Relaxed structures: amorphous Zr60Bi40 oxide

A learned potential made each cell by melting and quenching, and DFT then relaxed it at 0 K.

A cell of the glass, with its volume free (Bi14O63Zr21), relaxed in r2SCAN+rVV10:
98
Lattice="11.1894 0 0 0 11.1894 0 0 0 11.1894" pbc="T T T"
O 6.143 9.455 0.038
O 0.603 10.077 0.219
Bi 8.021 2.898 0.291
O 6.44 0.967 0.423
Zr 1.947 6.092 0.493
Zr 4.584 8.102 0.487
O 2.456 8.275 0.503
Zr 7.764 10.44 0.726
O 9.527 0.672 0.814
O 6.012 3.552 0.904
O 10.266 3.436 1.246
O 6.009 6.74 1.175
Zr 10.571 8.54 1.209
O 2.846 4.078 1.288
O 1.437 1.165 1.421
O 9.186 7.085 1.463
Zr 2.42 10.463 1.54
Zr 4.805 4.991 1.659
O 3.963 0.955 1.866
Zr 10.822 1.706 2.035
Zr 9.859 5.222 2.002
O 0.494 6.43 2.043
O 3.237 6.516 2.245
O 4.098 9.288 2.159
Zr 5.873 1.774 2.339
O 9.001 9.6 2.262
O 6.545 10.844 2.54
Zr 2.784 2.5 2.642
O 0.887 9.106 2.629
O 7.945 5.057 2.711
O 7.787 2.146 2.966
O 4.643 3.353 3.034
O 0.833 2.969 3.195
Bi 7.158 7.064 3.272
O 5.49 5.706 3.567
Zr 1.875 7.225 3.557
O 2.559 10.896 3.643
O 10.558 0.571 3.679
Zr 4.893 10.254 3.751
Bi 8.434 10.858 4.002
O 10.032 4.556 4.084
O 5.189 0.993 4.326
Zr 0.719 10.383 4.454
Bi 8.009 3.942 4.601
O 1.609 5.55 4.589
O 6.426 9.115 4.566
O 2.781 2.746 4.786
O 3.607 7.312 4.966
O 10.016 9.477 5.009
Bi 0.639 3.746 5.133
Bi 4.117 5.165 5.14
O 1.344 8.52 5.117
O 7.637 6.111 5.246
O 4.36 10.057 5.795
Bi 3.867 1.348 6.036
O 1.069 0.116 6.186
O 7.881 10.599 6.32
O 5.512 2.545 6.643
Bi 2.873 8.486 6.609
Zr 6.187 9.395 6.648
O 9.933 2.393 6.803
Zr 9.626 9.202 6.923
O 5.25 5.271 7.024
O 7.687 4.24 7.171
Zr 7.2 6.271 7.242
O 7.905 8.216 7.151
O 5.368 7.691 7.35
Zr 0.29 1.262 7.657
O 11.187 8.331 7.809
Bi 7.864 0.855 7.942
O 1.682 2.681 7.892
O 2.475 6.664 7.966
O 9.846 10.883 8.024
O 5.891 10.712 8.228
Zr 5.757 3.549 8.317
Bi 9.387 3.806 8.473
O 8.94 6.285 8.578
Bi 0.287 6.358 8.627
Zr 4.34 6.388 8.835
O 3.948 4.298 8.989
O 0.95 0.094 9.196
O 6.339 5.75 9.234
O 4.887 1.867 9.353
O 7.523 3.003 9.357
O 10.217 1.871 9.464
O 4.251 8.269 9.667
Bi 1.944 9.3 9.77
Bi 2.526 3.005 9.857
O 8.031 11.181 9.906
Zr 5.286 0.083 10.118
O 1.383 4.824 10.196
Zr 10.265 11.13 10.176
Bi 7.907 6.78 10.518
O 0.394 7.26 10.576
O 3.43 10.646 10.806
O 9.355 9.288 10.912
O 3.932 6.094 10.98
O 8.789 4.99 11.177

A cell of the glass, with its volume free (Bi14O63Zr21), relaxed in r2SCAN+rVV10:
98
Lattice="11.145 0 0 0 11.145 0 0 0 11.145" pbc="T T T"
O 0.432 7.206 0.012
Bi 5.107 4.728 0.082
O 2.307 5.097 0.127
O 9.542 9.515 0.176
Bi 5.311 1.079 0.391
O 7.88 0.793 0.636
Bi 10.727 0.653 0.889
O 6.69 6.077 0.943
O 6.96 9.173 0.886
O 10.68 4.749 1.159
O 9.127 6.919 1.184
O 0.844 2.441 1.38
O 4.128 6.191 1.477
O 5.69 3.349 1.646
Zr 8.393 4.991 1.595
Zr 5.686 7.696 1.574
Zr 0.009 6.753 2.01
O 2.032 7.577 2.019
O 1.445 10.966 1.974
O 9.037 2.945 2.189
Zr 8.672 8.721 2.173
Bi 2.693 1.685 2.321
Zr 8.018 1.31 2.699
O 10.532 8.425 2.935
O 8.792 10.604 2.871
O 4.435 8.076 3.127
Bi 11.015 3.683 3.186
O 3.482 3.992 3.181
Bi 2.415 9.461 3.171
O 4.048 11.06 3.227
O 7.266 4.799 3.287
O 1.175 5.528 3.296
O 9.692 5.606 3.276
Zr 3.145 6.019 3.299
O 7.081 7.896 3.283
O 6.297 1.605 3.643
Zr 5.436 3.692 3.766
O 1.466 1.74 4.062
O 4.945 5.638 4.408
O 8.924 1.332 4.631
Bi 10.644 11.013 4.631
Zr 5.021 0.412 4.938
Zr 8.434 5.463 4.866
Zr 5.504 7.569 4.887
O 4.436 2.338 5.221
O 3.212 7.297 5.238
O 9.449 3.8 5.382
O 1.162 9.397 5.429
O 5.017 9.467 5.55
O 6.85 4 5.583
O 7.151 6.73 5.847
O 3.22 0.087 6.043
O 9.612 9.681 6.019
Bi 2.133 2.012 6.108
O 10.258 6.468 6.054
Zr 8.053 2.395 6.169
O 6.747 0.651 6.344
O 0.13 1.023 6.365
Zr 2.99 9.152 6.38
O 1.737 4.663 6.677
Zr 11.007 8.25 6.755
O 4.965 7.064 7.046
Bi 7.695 9.911 7.113
Bi 10.664 4.613 7.198
Zr 3.04 6.02 7.178
Zr 6.352 5.293 7.309
O 1.736 7.63 7.316
O 4.445 4.398 7.569
O 9.289 2.176 7.747
O 8.385 5.196 7.717
O 6.761 3.1 7.937
Bi 4.841 2.31 8.084
O 0.568 9.901 8.156
O 3.783 9.494 8.267
Zr 10.859 0.715 8.387
O 1.713 1.258 8.512
O 10.018 7.969 8.544
O 8.908 10.773 8.732
Zr 5.071 7.881 9.043
O 6.888 8.865 9.081
O 6.245 6.144 9.167
O 3.375 6.585 9.17
O 10.629 5.273 9.322
Zr 2.471 10.685 9.443
Bi 8.686 6.259 9.615
O 6.234 0.328 9.743
Bi 8.149 2.385 9.761
Zr 11.084 8.861 10.042
O 10.269 1.886 10.155
O 4.963 2.694 10.177
O 2.001 8.887 10.274
O 0.475 10.921 10.328
Zr 7.71 10.21 10.434
Bi 0.662 3.92 10.655
O 8.198 4.324 10.754
O 3.392 0.388 10.907
O 4.56 8.147 10.996
Zr 2.615 7.075 11.111

A cell of the glass, with its volume free (Bi14O63Zr21), relaxed in r2SCAN+rVV10:
98
Lattice="11.1651 0 0 0 11.1651 0 0 0 11.1651" pbc="T T T"
O 2.817 1.406 0.074
O 6.767 4.275 0.126
O 8.728 2.171 0.191
O 0.031 0.811 0.332
O 1.763 4.421 0.304
Zr 10.256 7.27 0.343
Bi 5.092 11.138 0.258
O 10.973 9.232 0.65
O 6.212 9.069 0.68
Zr 3.917 4.472 0.842
O 9.355 5.228 0.961
O 8.415 7.819 1.072
Zr 7.311 5.988 1.206
O 0.867 6.695 1.166
O 5.283 6.083 1.277
Zr 6.912 2.622 1.418
Bi 1.891 8.897 1.419
Zr 9.478 0.549 1.536
Zr 1.515 1.432 1.604
O 6.996 0.274 1.716
O 4.058 8.343 1.84
O 11.16 3.233 2.107
O 5.125 3.322 2.16
O 2.494 10.989 2.243
O 2.634 3.112 2.339
Zr 1.287 4.911 2.309
Zr 7.215 9.363 2.46
O 3.154 5.648 2.587
O 8.601 2.136 2.659
O 9.087 9.962 2.705
O 7.565 4.628 2.802
O 11.032 0.472 2.914
O 6.67 7.333 3.022
Zr 9.498 3.963 3.073
Zr 4.608 7.026 3.203
O 10.774 5.647 3.409
O 1.085 8.819 3.515
Zr 4.02 3.369 3.996
O 6.527 9.923 4.246
Zr 10.541 9.91 4.199
Bi 2.669 10.314 4.408
O 1.906 4.348 4.544
O 5.035 5.255 4.487
O 5.448 2.089 4.632
O 4.232 8.37 4.702
O 2.968 1.494 4.781
Bi 0.889 2.424 4.9
O 9.795 3.443 4.94
Bi 7.078 5.657 5.028
Bi 0.451 6.558 5.143
Bi 7.696 1.429 5.216
O 10.112 8.113 5.264
O 0.792 10.791 5.496
O 9.364 10.919 5.507
Zr 5.653 9.397 5.891
O 7.354 3.702 6.018
O 3.868 3.402 6.248
Zr 4.493 1.354 6.341
O 6.151 7.441 6.26
O 3.964 10.505 6.385
O 6.31 0.338 6.529
O 10.569 5.44 6.577
Bi 3.501 5.376 6.772
Zr 10.603 0.439 7.017
O 8.948 1.824 7.004
O 0.682 2.099 6.974
Zr 9.149 4.022 7
O 8.062 5.81 7.482
Bi 9.684 7.753 7.692
O 10.648 9.754 7.933
O 5.221 5.199 8.03
Zr 6.429 6.843 8.217
O 7.673 8.609 8.193
O 2.096 5.068 8.324
O 4.197 1.631 8.398
Bi 2.807 9.273 8.617
O 4.727 7.874 8.824
O 10.261 0.866 9.04
O 8.944 3.549 9
Bi 5.707 3.289 9.195
O 1.587 11.031 9.199
Bi 2.262 2.044 9.312
Bi 8.199 1.295 9.364
O 1.341 8.011 9.587
O 6.366 10.534 9.753
O 9.648 8.37 9.866
O 10.717 5.894 9.97
Zr 1.621 5.988 9.981
Zr 10.92 10.27 9.989
O 3.957 3.695 10.171
O 6.754 7.022 10.316
Zr 7.665 9.088 10.26
O 3.594 9.44 10.585
Bi 10.234 3.758 10.697
O 8.91 10.677 10.833
O 6.028 1.867 10.903
O 3.404 6.312 10.876
Zr 4.774 7.732 10.967

A cell of the glass, with its volume free (Bi14O63Zr21), relaxed in r2SCAN+rVV10:
98
Lattice="11.3771 0 0 0 11.3771 0 0 0 11.3771" pbc="T T T"
O 4.898 5.102 0.242
O 10.552 5.725 0.156
O 7.667 10.497 0.28
O 4.808 0.344 0.611
Zr 9.891 3.895 0.642
Bi 5.189 2.916 0.715
O 1.692 0.548 0.792
O 8.011 4.297 1.055
Bi 7.013 8.552 1.126
O 2.098 4.923 1.414
Zr 3.332 10.559 1.459
Bi 8.101 1.103 1.71
Bi 1.909 2.686 1.698
O 1.56 9.121 1.77
O 9.899 2.288 1.918
Bi 0.464 6.288 2.023
O 8.125 6.863 2.322
O 10.839 4.466 2.501
O 6.606 2.603 2.61
O 3.904 2.66 2.64
Bi 6.955 5.056 2.72
O 4.324 9.261 2.688
O 7.78 9.548 2.952
O 2.601 11.209 3.41
Bi 3.315 7.345 3.582
Bi 0.742 10.124 3.569
O 5.791 0.154 3.661
O 10.712 7.553 3.683
O 8.954 1.134 3.882
Zr 9.968 3.136 3.916
O 1.59 5.98 4.015
Zr 8.692 7.91 3.989
Zr 5.234 2.136 4.175
O 8.29 4.335 4.226
Zr 7.744 11.063 4.543
O 1.782 8.586 4.589
O 0.231 2.208 4.723
Bi 4.268 10.401 4.806
O 9.288 9.702 4.88
O 7.08 7.242 5.009
O 5.665 3.858 5.169
O 11.019 4.882 5.313
Zr 0.222 6.899 5.427
Bi 1.499 3.94 5.48
O 4.089 7.433 5.522
O 4.044 1.236 5.64
O 6.862 1.547 5.556
O 9.361 2.79 5.957
O 9.498 7.402 6.001
Zr 7.468 3.57 6.12
O 6.483 10.282 6.062
O 0.179 10.939 6.122
Zr 10.659 1.393 6.544
O 8.881 0.085 6.615
O 1.788 6.046 6.794
Zr 9.804 9.428 6.842
Zr 7.529 7.143 6.921
Bi 4.2 5.93 6.982
O 0.28 8.36 6.972
O 3.045 10.621 7.132
O 7.561 5.223 7.247
Zr 6.904 0.413 7.32
O 0.859 2.834 7.257
O 5.681 7.369 7.741
Bi 3.388 1.224 7.76
Zr 1.191 10.126 7.771
O 7.321 2.406 7.954
O 8.506 8.62 8.201
O 10.863 5.528 8.448
O 10.373 1.816 8.546
O 5.212 0.338 8.64
O 10.594 10.389 8.557
Zr 1.211 6.674 8.756
Bi 4.294 8.724 8.931
O 1.543 0.41 9.042
Zr 0.02 3.672 8.994
O 3.484 6.605 8.984
O 1.876 8.704 9.024
O 7.817 11.282 9.123
O 1.769 4.656 9.35
Zr 8.518 2.001 9.548
O 11.033 7.828 9.783
O 9.378 3.776 9.974
Bi 9.363 6.542 9.953
Zr 9.283 9.997 10.163
O 5.814 9.205 10.355
Zr 6.089 11.203 10.522
Zr 0.35 0.733 10.662
O 9.624 0.741 10.856
O 7.045 1.756 10.957
O 0.233 2.799 10.967
Zr 3.02 5.131 10.991
O 1.801 6.822 10.969
Zr 1.267 8.749 11.122
O 3.123 9.559 11.079
O 8.763 8.287 11.213
O 11.136 10.158 11.156
O 3.07 3.008 11.28

A cell of the glass, with its volume free (Bi14O63Zr21), relaxed in r2SCAN+rVV10:
98
Lattice="11.295 0 0 0 11.295 0 0 0 11.295" pbc="T T T"
O 6.04 3.261 0.234
O 2.691 7.057 0.218
O 7.592 1.114 0.307
Bi 5.399 1.145 0.365
O 5.405 9.82 0.491
Zr 8.144 3.123 0.58
O 9.911 4.555 0.621
O 1.286 9.019 0.765
Zr 3.45 9.006 0.774
O 1.661 4.445 0.869
O 8.754 7.037 1.217
O 10.227 10.802 1.196
Zr 0.963 11.078 1.252
Bi 0.987 6.523 1.354
Zr 11.264 3.308 1.463
O 5.991 6.061 1.52
O 9.654 2.085 1.756
O 1.356 1.75 1.896
O 2.983 10.691 1.862
O 7.756 3.924 2.389
O 4.235 8.194 2.421
Bi 6.45 9.162 2.353
O 5.103 1.526 2.587
Bi 7.723 5.984 2.735
O 7.594 11.026 2.898
Bi 3.171 2.599 2.999
Bi 9.625 0.37 3.089
O 0.602 10.472 3.243
O 0.074 4.163 3.309
O 2.001 6.342 3.415
Bi 4.286 6.576 3.693
O 5.377 10.227 3.961
Bi 2.537 10.408 4.059
Zr 6.235 0.865 4.195
O 6.267 7.641 4.268
O 2.692 1.226 4.492
O 8.077 1.608 4.842
Zr 1.067 5.054 4.777
O 2.629 3.79 4.97
Bi 8.967 3.9 5.223
O 3.818 7.994 5.252
O 5.293 2.199 5.373
Bi 10.74 8.009 5.374
O 10.466 5.499 5.629
Zr 5.69 9.038 5.739
O 1.141 9.285 5.857
O 1.322 6.694 6.125
O 0.576 1.06 6.192
O 6.226 11.159 6.193
O 9.764 9.862 6.352
Zr 2.151 2.314 6.455
O 7.547 4.733 6.565
Bi 5.081 4.848 6.837
Bi 8.349 0.81 6.935
O 0.764 3.915 6.895
O 7.167 8.495 6.932
Zr 2.653 8.227 6.97
O 9.379 2.882 7.099
O 3.228 0.658 7.183
Zr 5.145 1.384 7.244
Zr 0.109 10.73 7.214
O 10.294 7.454 7.374
O 4.43 9.187 7.402
O 3.97 3.139 7.526
O 3.726 6.41 7.637
Zr 0.257 5.802 7.795
O 6.908 2.179 7.956
Zr 8.757 8.702 8.152
O 1.739 9.97 8.181
O 10.394 0.828 8.396
Zr 7.934 3.958 8.484
O 1.65 2.075 8.635
Zr 10.909 2.772 8.691
O 6.045 4.789 8.718
O 1.613 7.456 8.651
O 9.98 4.87 8.777
O 7.878 10.439 8.974
O 4.928 0.221 9.139
O 10.522 9.585 9.056
Zr 2.817 0.241 9.232
O 1.548 4.906 9.207
Bi 5.561 9.354 9.383
Zr 3.16 6.304 9.608
O 8.282 7.434 9.557
O 8.998 2.562 9.799
Zr 0.875 8.95 9.972
O 3.323 9.497 10.067
O 4.987 7.041 10.179
Bi 9.231 0.238 10.388
Zr 2.217 3.331 10.4
O 3.874 4.597 10.461
O 7.783 4.836 10.521
O 1.141 11.042 10.488
O 11.17 7.149 10.578
O 0.25 2.729 10.679
O 3.23 1.635 10.752
Zr 9.371 6.26 10.786
Zr 5.779 5.256 10.904

A cell of the glass, with its volume free (Bi14O63Zr21), relaxed in r2SCAN+rVV10:
98
Lattice="11.2315 0 0 0 11.2315 0 0 0 11.2315" pbc="T T T"
O 7.883 4.413 0.152
O 6.222 6.519 0.275
Zr 9.357 0.507 0.489
Bi 10.395 3.849 0.568
O 7.235 0.813 0.672
O 1.097 7.932 0.73
O 1.265 4.471 1.144
O 10.675 1.887 1.433
Bi 7.406 8.295 1.386
O 10.976 10.479 1.376
O 2.269 10.395 1.484
O 2.55 1.957 1.634
O 8.644 6.504 1.553
O 3.867 7.933 1.61
O 6.448 3.077 1.815
Zr 6.815 5.155 1.89
Zr 4.337 2.868 2.065
O 8.566 10.629 2.119
Zr 1.11 0.754 2.396
O 4.833 0.872 2.395
O 4.772 4.963 2.483
O 10.374 4.628 2.572
Zr 1.932 8.53 2.569
O 6.3 7.047 2.747
Bi 6.859 0.758 2.86
O 2.296 6.471 3.117
Zr 10.144 9.777 3.153
Zr 9.355 6.289 3.434
O 11.112 7.901 3.377
O 8.544 8.387 3.375
Bi 1.199 4.673 3.458
Zr 4.456 6.931 3.475
O 1.054 10.13 3.629
O 7.825 4.989 3.708
O 10.523 0.493 3.819
O 3.414 8.738 4.008
O 6.383 10.123 3.991
O 4.019 2.981 4.176
O 1.687 1.426 4.304
O 11.064 5.755 4.779
Bi 9.175 1.79 5.034
O 5.653 8.012 5.013
Zr 4.599 9.923 5.143
Zr 7.778 9.116 5.226
Bi 5.763 4.136 5.267
O 9.954 9.586 5.273
O 4.387 5.796 5.365
O 8.896 7.092 5.465
Zr 0.764 11.101 5.467
Zr 10.959 7.733 5.604
Zr 3.373 1.809 5.673
O 8.031 0.079 5.844
O 5.224 0.654 5.822
O 2.848 11.016 5.806
O 1.155 8.987 6.113
O 10.708 1.34 6.347
Bi 8.783 5.137 6.627
O 7.79 2.705 6.684
O 6.704 5.575 6.738
Zr 5.241 7.172 6.864
O 2.181 2.77 6.954
O 4.912 2.951 6.965
O 7.006 8.551 6.971
O 4.519 9.162 7.004
Zr 6.606 1.205 7.24
O 11.01 6.663 7.319
Bi 1.793 5.35 7.784
O 3.227 6.947 7.805
O 0.95 11.114 7.759
Bi 2.43 9.278 7.907
O 9.388 8.865 7.998
Bi 9.714 10.983 8.117
O 7.487 10.915 8.449
Bi 1.257 1.764 8.727
O 8.932 5.644 8.687
O 6.043 7.205 8.854
Zr 7.3 8.95 8.949
O 3.315 1.346 9.032
Zr 4.428 3.103 9.047
O 6.092 1.736 9.145
Zr 10.286 7.339 9.099
O 0.594 8.617 9.312
O 2.91 4.438 9.397
O 6.085 4.258 9.461
O 0.55 5.833 9.707
Zr 7.226 5.79 9.875
O 8.469 7.72 10.18
O 2.955 9.602 10.258
O 10.052 10.522 10.258
O 8.934 2.077 10.483
O 6.018 9.38 10.55
O 1.399 0.554 10.683
Bi 4.474 7.96 10.728
Zr 6.927 2.569 10.897
Zr 0.889 9.799 10.952
Bi 3.564 0.37 11.227
O 4.661 2.734 11.165
Bi 2.075 5.986 11.206
